Relaxed structures: Y3PdZn3Si2

One point defect at a time was put into Y3PdZn3Si2: Si vacancy; Pd interstitial. The perfect cell has 27 atoms. Its lattice was held, and the atoms relaxed.

A neutral Si vacancy in Y3PdZn3Si2 (P31m), 27-atom cell, relaxed in r2SCAN:
{"group": "R3", "cell": {"a": 11.889, "c": 12.686}, "sites": [["Pd", "9b", 0.0009, 0.667, 0.6668], ["Si", "3a", 0, 0, 0.4952], ["Si", "3a", 0, 0, 0.8375], ["Si", "9b", 0.004, 0.3354, 0.5], ["Y", "9b", 0.055, 0.1954, 0.0034], ["Y", "9b", 0.0563, 0.1931, 0.6663], ["Y", "9b", 0.0571, 0.1966, 0.3301], ["Zn", "9b", 0.1528, 0.7477, 0.8342], ["Zn", "9b", 0.1606, 0.7458, 0.1657], ["Zn", "9b", 0.1632, 0.7484, 0.5004]]}

A neutral Si vacancy in Y3PdZn3Si2 (P31m), 27-atom cell, relaxed in PBEsol:
{"group": "R3", "cell": {"a": 11.713, "c": 12.662}, "sites": [["Pd", "9b", 0.0007, 0.6668, 0.3332], ["Si", "3a", 0, 0, 0.1628], ["Si", "3a", 0, 0, 0.5035], ["Si", "9b", 0.0036, 0.3348, 0.1668], ["Y", "9b", 0.0543, 0.1949, 0.6699], ["Y", "9b", 0.055, 0.1926, 0.3331], ["Y", "9b", 0.0559, 0.1957, 0.9971], ["Zn", "9b", 0.1535, 0.7484, 0.5004], ["Zn", "9b", 0.1601, 0.7457, 0.8325], ["Zn", "9b", 0.1622, 0.7483, 0.167]]}

A neutral Si vacancy in Y3PdZn3Si2 (P31m), 27-atom cell, relaxed in r2SCAN+D3(BJ):
{"group": "R3", "cell": {"a": 11.803, "c": 12.637}, "sites": [["Pd", "9b", 0.001, 0.6671, 0.6668], ["Si", "3a", 0, 0, 0.4952], ["Si", "3a", 0, 0, 0.8373], ["Si", "9b", 0.0042, 0.3354, 0.5001], ["Y", "9b", 0.0545, 0.1948, 0.004], ["Y", "9b", 0.0557, 0.1928, 0.6663], ["Y", "9b", 0.0567, 0.196, 0.3295], ["Zn", "9b", 0.1533, 0.7482, 0.8342], ["Zn", "9b", 0.1608, 0.7458, 0.1656], ["Zn", "9b", 0.1633, 0.7485, 0.5005]]}

A neutral Pd interstitial in Y3PdZn3Si2 (P31m), 27-atom cell, relaxed in r2SCAN:
28
Lattice="3.4321 5.9446 -4.2286 3.4321 -5.9446 -4.2286 -6.8642 0 -4.2286" pbc="T T T"
Zn 0.846 -1.401 -10.58
Zn -1.537 0 -10.585
Zn 0.846 1.401 -10.58
Y 3.073 0 -8.731
Y -1.42 -2.474 -8.484
Y -1.42 2.474 -8.484
Pd 0.039 0 -8.421
Si -0.024 -3.966 -6.395
Si 3.599 -1.933 -6.372
Pd 2.101 0 -6.358
Si 3.599 1.933 -6.372
Si -0.024 3.966 -6.395
Si -3.377 -2.055 -6.295
Zn 0.358 -1.615 -6.287
Zn 0.358 1.615 -6.287
Si -3.377 2.055 -6.295
Zn -1.666 0 -6.225
Y 2.067 -3.414 -4.297
Y 2.067 3.414 -4.297
Y -3.998 0 -4.249
Pd 0.039 0 -4.211
Y -1.429 -2.581 -4.141
Y -1.429 2.581 -4.141
Y 3.004 0 -3.938
Zn -1.527 0 -2.185
Zn 0.863 -1.459 -2.134
Zn 0.863 1.459 -2.134
Pd 0.008 0 -0.044

A neutral Pd interstitial in Y3PdZn3Si2 (P31m), 27-atom cell, relaxed in PBEsol:
28
Lattice="3.3812 5.8564 -4.2208 3.3812 -5.8564 -4.2208 -6.7624 0 -4.2208" pbc="T T T"
Zn 0.834 -1.37 -10.558
Zn -1.509 0 -10.554
Zn 0.834 1.37 -10.558
Y 3.039 0 -8.692
Y -1.398 -2.45 -8.466
Y -1.398 2.45 -8.466
Pd 0.046 0 -8.396
Si -0.024 -3.938 -6.389
Si 3.554 -1.914 -6.362
Si 3.554 1.914 -6.362
Si -0.024 3.938 -6.389
Si -3.321 -2.032 -6.285
Zn 0.336 -1.611 -6.282
Pd 2.064 0 -6.329
Zn 0.336 1.611 -6.282
Si -3.321 2.032 -6.285
Zn -1.646 0 -6.211
Y 2.031 -3.348 -4.298
Y -3.939 0 -4.25
Y 2.031 3.348 -4.298
Pd 0.05 0 -4.21
Y -1.411 -2.55 -4.135
Y -1.411 2.55 -4.135
Y 2.98 0 -3.931
Zn -1.519 0 -2.192
Zn 0.849 -1.426 -2.127
Zn 0.849 1.426 -2.127
Pd -0.005 0 -0.042

A neutral Pd interstitial in Y3PdZn3Si2 (P31m), 27-atom cell, relaxed in r2SCAN+D3(BJ):
28
Lattice="3.4073 5.9016 -4.2122 3.4073 -5.9016 -4.2122 -6.8145 0 -4.2122" pbc="T T T"
Zn 0.84 -1.39 -10.539
Zn -1.527 0 -10.544
Zn 0.84 1.39 -10.539
Y 3.053 0 -8.691
Y -1.41 -2.461 -8.448
Pd 0.039 0 -8.387
Y -1.41 2.461 -8.448
Si -0.025 -3.945 -6.371
Si -0.025 3.945 -6.371
Si -3.353 -2.043 -6.27
Si 3.579 -1.924 -6.348
Zn 0.351 -1.608 -6.263
Pd 2.087 0 -6.329
Zn 0.351 1.608 -6.263
Si 3.579 1.924 -6.348
Si -3.353 2.043 -6.27
Zn -1.659 0 -6.199
Y 2.051 -3.384 -4.285
Y 2.051 3.384 -4.285
Y -3.968 0 -4.234
Pd 0.04 0 -4.194
Y -1.421 -2.565 -4.125
Y -1.421 2.565 -4.125
Y 2.99 0 -3.924
Zn -1.522 0 -2.177
Zn 0.86 -1.448 -2.126
Zn 0.86 1.448 -2.126
Pd 0.005 0 -0.044
